Relaxed structures from a DFT study of Y on Zr's site in ZrO2 (P21/c)

They can include metastable forms and reference structures, such as a clean host or a free molecule. Learned potentials proposed many of the starting structures, and made any amorphous part.

A periodic cell (O96YZr47, charge -1), relaxed in HSE06:
144
Lattice="-4.2653 -10.3944 -5.2491 4.2653 -10.3944 5.2491 -11.1837 5.1972 5.2491" pbc="T T T"
Zr -3.37 -10.172 -3.719
O -4.936 -9.05 -2.735
O -4.476 -11.728 -2.505
O -4.473 -6.53 -2.505
O -2.611 -14.706 -1.827
O -7.751 -9.493 -1.838
O -2.619 -9.512 -1.817
O -2.61 -4.305 -1.832
Zr -6.037 -10.603 -1.528
Zr -6.045 -5.412 -1.53
Zr -3.81 -13.214 -1.098
Zr -8.948 -8.013 -1.099
Zr -3.808 -8.012 -1.095
O -2.095 -17.306 -0.796
O -7.229 -12.074 -0.825
O -2.097 -12.109 -0.8
O -12.409 -6.907 -0.782
O -7.234 -6.899 -0.79
O -2.097 -6.906 -0.795
O -0.235 -19.533 -0.091
O -5.375 -14.33 -0.123
O -0.24 -14.33 -0.123
O -10.529 -9.123 -0.122
O -5.379 -9.124 -0.113
O -0.234 -9.128 -0.123
O -10.514 -3.924 -0.106
O -5.373 -3.932 -0.128
O -0.233 -3.933 -0.122
O -4.904 -11.649 0.115
O -10.073 -6.458 0.124
O -4.91 -6.457 0.114
O -3.053 -13.882 0.793
O -8.197 -8.678 0.794
O -3.053 -8.683 0.796
O -13.369 -3.464 0.829
O -8.187 -3.498 0.788
O -3.048 -3.488 0.793
Zr -1.34 -17.97 1.099
Zr -6.495 -12.766 1.083
Zr -1.345 -12.777 1.096
Zr -11.647 -7.574 1.095
Zr -6.486 -7.57 1.098
Zr -1.341 -7.576 1.099
Zr -11.643 -2.378 1.1
Zr -6.486 -2.379 1.1
Zr -1.34 -2.375 1.098
Zr -4.254 -15.375 1.533
Zr 0.894 -15.377 1.524
Zr -9.399 -10.17 1.526
Zr -4.252 -10.173 1.532
Zr 0.897 -10.175 1.524
Zr -9.404 -4.971 1.526
Zr -4.25 -4.976 1.523
Zr 0.901 -4.981 1.53
Zr -4.247 0.218 1.526
O -2.526 -16.471 1.825
O -7.675 -11.255 1.824
O -2.54 -11.285 1.826
O -12.843 -6.084 1.83
O -7.696 -6.09 1.831
O -2.536 -6.088 1.832
O -7.692 -0.9 1.837
O -2.53 -0.878 1.819
O -0.668 -14.256 2.5
O -5.809 -14.25 2.509
O -10.978 -9.058 2.501
O -0.679 -9.057 2.499
O -5.818 -9.048 2.508
O -10.982 -3.865 2.505
O -5.813 -3.862 2.484
O -0.67 -3.861 2.503
O -5.819 1.333 2.506
O -10.494 -11.712 2.741
O -0.217 -11.732 2.743
O -10.522 -6.531 2.74
O -5.356 -6.524 2.723
O -0.213 -6.533 2.746
O -10.515 -1.344 2.745
O -5.361 -1.325 2.742
O -5.283 -16.928 2.763
O -5.357 -11.719 2.752
O -3.479 -14.688 3.415
O -8.645 -9.49 3.415
O -3.488 -9.503 3.415
O 1.631 -9.52 3.428
O -8.653 -4.297 3.409
O -3.491 -4.306 3.413
O -8.644 0.897 3.412
O -8.606 -14.673 3.51
Zr -6.927 -15.814 3.731
Zr -12.079 -10.62 3.719
Zr -6.938 -10.617 3.723
Zr -1.784 -10.613 3.72
Zr -12.086 -5.415 3.723
Zr -6.939 -5.417 3.719
Zr -1.788 -5.419 3.726
Zr -12.081 -0.219 3.718
Zr -6.936 -0.219 3.727
Zr 0.46 -13.209 4.15
Zr -9.855 -8.013 4.144
Zr 0.458 -8.017 4.149
Zr -9.852 2.372 4.15
Zr -9.845 -13.224 4.154
Zr -4.692 -13.209 4.151
Zr -4.707 -8.011 4.151
Zr -9.841 -2.815 4.154
Zr -4.684 -2.81 4.155
O -8.137 -12.082 4.468
O -2.979 -12.097 4.458
O 2.162 -12.103 4.459
O -8.189 -6.879 4.457
O -2.992 -6.895 4.462
O -8.15 -1.686 4.464
O -6.272 -9.154 5.128
O -1.101 -9.144 5.122
O -6.311 -3.892 5.069
O -5.868 -6.539 5.29
O -10.96 -11.655 5.37
O -5.796 -11.667 5.372
O -0.65 -11.663 5.371
O -10.967 -6.459 5.37
O -0.651 -6.463 5.366
O -10.958 -1.26 5.371
O -5.808 -1.248 5.366
O -10.956 3.934 5.379
O -9.098 -8.696 6.036
O -3.937 -8.694 6.035
O 1.21 -8.677 6.047
O -9.095 -3.485 6.046
O -3.906 -3.397 5.999
O -9.089 1.701 6.05
Zr -7.395 -7.587 6.338
Zr -2.209 -7.582 6.356
Zr -7.365 -2.39 6.352
Zr -5.135 -10.177 6.769
Y -5.141 -5.013 6.769
O -8.577 -11.282 7.084
O -8.586 -6.083 7.073
O -3.316 -6.132 7.132
O -8.575 -0.897 7.086
O -6.712 -9.091 7.743
O -6.783 -3.815 7.819
O -6.318 -6.596 8.02
Zr -7.819 -5.41 8.973

A periodic cell (O96YZr47, charge -1), relaxed in DD-r2SCAN (20.6% exact exchange):
144
Lattice="-4.2734 -10.3983 -5.2344 4.2734 -10.3983 5.2344 -11.1317 5.1992 5.2344" pbc="T T T"
Zr -3.376 -10.182 -3.709
O -4.942 -9.053 -2.72
O -4.466 -11.737 -2.503
O -4.464 -6.537 -2.503
O -2.632 -14.74 -1.798
O -7.757 -9.526 -1.807
O -2.639 -9.545 -1.788
O -2.631 -4.336 -1.801
Zr -6.026 -10.604 -1.522
Zr -6.033 -5.41 -1.524
Zr -3.806 -13.215 -1.094
Zr -8.93 -8.012 -1.093
Zr -3.804 -8.011 -1.091
O -2.075 -17.34 -0.815
O -7.19 -12.114 -0.848
O -2.076 -12.142 -0.82
O -12.357 -6.941 -0.805
O -7.198 -6.931 -0.81
O -2.077 -6.938 -0.815
O -0.244 -19.543 -0.084
O -5.37 -14.339 -0.114
O -0.25 -14.339 -0.114
O -10.508 -9.13 -0.113
O -5.373 -9.131 -0.106
O -0.243 -9.136 -0.114
O -10.494 -3.929 -0.099
O -5.367 -3.938 -0.12
O -0.242 -3.939 -0.113
O -4.883 -11.652 0.109
O -10.038 -6.46 0.118
O -4.89 -6.458 0.109
O -3.062 -13.862 0.814
O -8.192 -8.655 0.817
O -3.061 -8.661 0.818
O -8.182 -3.474 0.81
O -3.058 -3.463 0.818
O -13.349 -3.438 0.851
Zr -1.332 -17.984 1.098
Zr -6.472 -12.778 1.083
Zr -1.337 -12.788 1.094
Zr -11.609 -7.584 1.093
Zr -6.463 -7.579 1.096
Zr -1.333 -7.585 1.097
Zr -11.607 -2.386 1.097
Zr -6.463 -2.387 1.098
Zr -1.332 -2.382 1.097
Zr -4.239 -15.388 1.529
Zr 0.895 -15.389 1.521
Zr -9.369 -10.181 1.522
Zr -4.236 -10.184 1.528
Zr 0.897 -10.186 1.521
Zr -9.374 -4.98 1.523
Zr -4.235 -4.984 1.52
Zr 0.901 -4.99 1.527
Zr -4.231 0.211 1.523
O -2.495 -16.452 1.798
O -2.507 -11.264 1.799
O -7.625 -11.231 1.794
O -12.781 -6.059 1.802
O -7.649 -6.067 1.804
O -2.504 -6.064 1.804
O -7.645 -0.875 1.81
O -2.497 -0.851 1.791
O -5.791 -14.253 2.511
O -0.665 -14.26 2.501
O -10.947 -9.06 2.501
O -5.8 -9.051 2.509
O -0.675 -9.059 2.5
O -10.95 -3.865 2.506
O -5.796 -3.863 2.486
O -0.668 -3.862 2.505
O -5.802 1.334 2.507
O -5.252 -16.941 2.75
O -10.448 -11.721 2.728
O -5.325 -11.727 2.738
O -0.199 -11.74 2.73
O -10.476 -6.537 2.727
O -5.324 -6.531 2.711
O -0.196 -6.54 2.733
O -10.469 -1.348 2.731
O -5.329 -1.33 2.729
O -3.476 -14.722 3.429
O 1.62 -9.552 3.442
O -8.628 -9.523 3.429
O -3.486 -9.537 3.43
O -8.635 -4.326 3.423
O -3.491 -4.339 3.433
O -8.626 0.869 3.426
O -8.593 -14.711 3.528
Zr -6.894 -15.816 3.721
Zr -12.031 -10.62 3.71
Zr -6.903 -10.616 3.713
Zr -1.764 -10.614 3.711
Zr -12.038 -5.413 3.713
Zr -6.904 -5.415 3.71
Zr -1.768 -5.418 3.718
Zr -12.033 -0.215 3.709
Zr -6.902 -0.215 3.717
Zr -9.805 -13.225 4.143
Zr -4.665 -13.21 4.14
Zr 0.472 -13.211 4.14
Zr -9.815 -8.013 4.134
Zr -4.678 -8.01 4.14
Zr 0.471 -8.017 4.139
Zr -9.801 -2.813 4.143
Zr -4.658 -2.807 4.145
Zr -9.811 2.377 4.139
O -8.079 -12.116 4.432
O -2.936 -12.13 4.423
O 2.191 -12.136 4.426
O -8.131 -6.91 4.422
O -2.947 -6.929 4.426
O -8.094 -1.713 4.429
O -6.244 -9.16 5.121
O -1.087 -9.151 5.116
O -6.283 -3.896 5.063
O -10.902 -11.659 5.349
O -10.909 -6.46 5.349
O -5.825 -6.539 5.271
O -0.621 -6.465 5.345
O -5.766 -1.247 5.344
O -5.754 -11.669 5.351
O -0.622 -11.666 5.351
O -10.901 -1.26 5.35
O -10.897 3.936 5.359
O -9.071 -8.672 6.044
O -3.923 -8.669 6.044
O -3.899 -3.365 6.013
O 1.21 -8.655 6.055
O -9.067 -3.461 6.052
O -9.061 1.728 6.057
Zr -7.348 -7.596 6.322
Zr -2.178 -7.591 6.339
Zr -7.32 -2.397 6.335
Y -5.102 -5.019 6.749
Zr -5.097 -10.187 6.751
O -8.507 -11.261 7.042
O -8.516 -6.061 7.032
O -8.507 -0.873 7.045
O -3.253 -6.098 7.083
O -6.672 -9.093 7.729
O -6.742 -3.816 7.802
O -6.263 -6.603 7.993
Zr -7.762 -5.409 8.95

A periodic cell (O96YZr47, charge -1), relaxed in r2SCAN:
144
Lattice="-4.2817 -10.4501 -5.2588 4.2817 -10.4501 5.2588 -11.1779 5.2251 5.2588" pbc="T T T"
Zr -3.386 -10.228 -3.728
O -4.959 -9.097 -2.734
O -4.475 -11.796 -2.514
O -4.473 -6.57 -2.513
O -2.639 -14.816 -1.802
O -7.782 -9.577 -1.811
O -2.645 -9.595 -1.792
O -2.638 -4.361 -1.805
Zr -6.043 -10.661 -1.527
Zr -6.051 -5.442 -1.529
Zr -3.82 -13.285 -1.101
Zr -8.962 -8.057 -1.101
Zr -3.818 -8.056 -1.098
O -7.214 -12.178 -0.857
O -2.081 -17.429 -0.823
O -2.082 -12.205 -0.829
O -12.399 -6.978 -0.813
O -7.223 -6.969 -0.818
O -2.083 -6.975 -0.824
O -0.249 -19.641 -0.086
O -5.392 -14.411 -0.115
O -0.254 -14.412 -0.116
O -10.549 -9.176 -0.115
O -5.396 -9.178 -0.107
O -0.247 -9.182 -0.116
O -5.39 -3.958 -0.121
O -0.247 -3.959 -0.115
O -10.535 -3.949 -0.101
O -4.897 -11.71 0.111
O -10.07 -6.491 0.119
O -4.903 -6.49 0.111
O -3.074 -13.929 0.823
O -8.223 -8.695 0.826
O -3.073 -8.701 0.827
O -8.212 -3.488 0.819
O -3.07 -3.477 0.826
O -13.397 -3.454 0.859
Zr -1.337 -18.068 1.105
Zr -6.495 -12.838 1.09
Zr -1.341 -12.847 1.101
Zr -11.65 -7.617 1.1
Zr -6.486 -7.612 1.104
Zr -1.338 -7.618 1.104
Zr -11.647 -2.393 1.104
Zr -6.486 -2.394 1.105
Zr -1.336 -2.39 1.104
Zr -4.258 -15.46 1.534
Zr 0.894 -15.461 1.526
Zr -9.406 -10.227 1.527
Zr -4.255 -10.23 1.533
Zr 0.897 -10.232 1.526
Zr -9.411 -5 1.528
Zr -4.254 -5.004 1.525
Zr 0.901 -5.01 1.532
Zr -4.25 0.217 1.528
O -2.507 -16.531 1.802
O -7.655 -11.283 1.798
O -2.519 -11.317 1.803
O -12.829 -6.087 1.806
O -7.678 -6.093 1.808
O -2.515 -6.091 1.808
O -7.674 -0.876 1.814
O -2.508 -0.853 1.795
O -5.818 -14.324 2.521
O -0.674 -14.33 2.512
O -10.992 -9.105 2.512
O -5.827 -9.095 2.52
O -0.684 -9.104 2.51
O -10.995 -3.884 2.516
O -5.823 -3.881 2.497
O -0.677 -3.88 2.516
O -5.829 1.341 2.518
O -10.485 -11.78 2.741
O -0.2 -11.799 2.744
O -10.513 -6.57 2.741
O -5.343 -6.564 2.725
O -0.196 -6.573 2.747
O -10.506 -1.355 2.745
O -5.348 -1.338 2.744
O -5.271 -17.026 2.763
O -5.344 -11.787 2.752
O -8.663 -9.573 3.45
O -8.671 -4.351 3.443
O -8.661 0.871 3.446
O -8.629 -14.787 3.548
O -3.494 -14.798 3.45
O -3.503 -9.587 3.451
O 1.622 -9.602 3.462
O -3.508 -4.364 3.453
Zr -6.922 -15.899 3.74
Zr -12.077 -10.678 3.729
Zr -6.931 -10.674 3.733
Zr -1.773 -10.671 3.731
Zr -12.083 -5.445 3.733
Zr -6.932 -5.446 3.729
Zr -1.777 -5.449 3.737
Zr -12.079 -0.221 3.729
Zr -6.929 -0.221 3.736
Zr -9.847 -13.295 4.161
Zr -4.689 -13.28 4.157
Zr 0.466 -13.281 4.157
Zr -9.857 -8.058 4.151
Zr -4.702 -8.054 4.157
Zr 0.465 -8.061 4.156
Zr -9.843 -2.831 4.16
Zr -4.682 -2.826 4.163
Zr -9.853 2.384 4.157
O -8.114 -12.18 4.448
O -2.952 -12.193 4.439
O 2.193 -12.199 4.442
O -2.962 -6.967 4.442
O -8.165 -6.948 4.438
O -8.129 -1.725 4.445
O -6.276 -9.206 5.144
O -1.1 -9.197 5.138
O -6.315 -3.918 5.087
O -5.848 -6.571 5.299
O -10.944 -11.716 5.375
O -5.778 -11.726 5.377
O -0.627 -11.724 5.377
O -10.951 -6.492 5.375
O -0.626 -6.496 5.372
O -10.943 -1.265 5.376
O -5.79 -1.253 5.37
O -10.94 3.957 5.384
O -3.921 -3.38 6.045
O -9.111 -8.712 6.077
O -3.945 -8.71 6.077
O 1.206 -8.696 6.088
O -9.107 -3.475 6.085
O -9.101 1.739 6.09
Zr -7.381 -7.63 6.353
Zr -2.192 -7.624 6.371
Zr -7.352 -2.404 6.367
Zr -5.125 -10.233 6.78
Y -5.133 -5.04 6.781
O -8.547 -11.314 7.07
O -8.554 -6.087 7.06
O -3.275 -6.124 7.111
O -8.546 -0.874 7.073
O -6.709 -9.137 7.764
O -6.779 -3.834 7.837
O -6.291 -6.634 8.031
Zr -7.8 -5.44 8.994
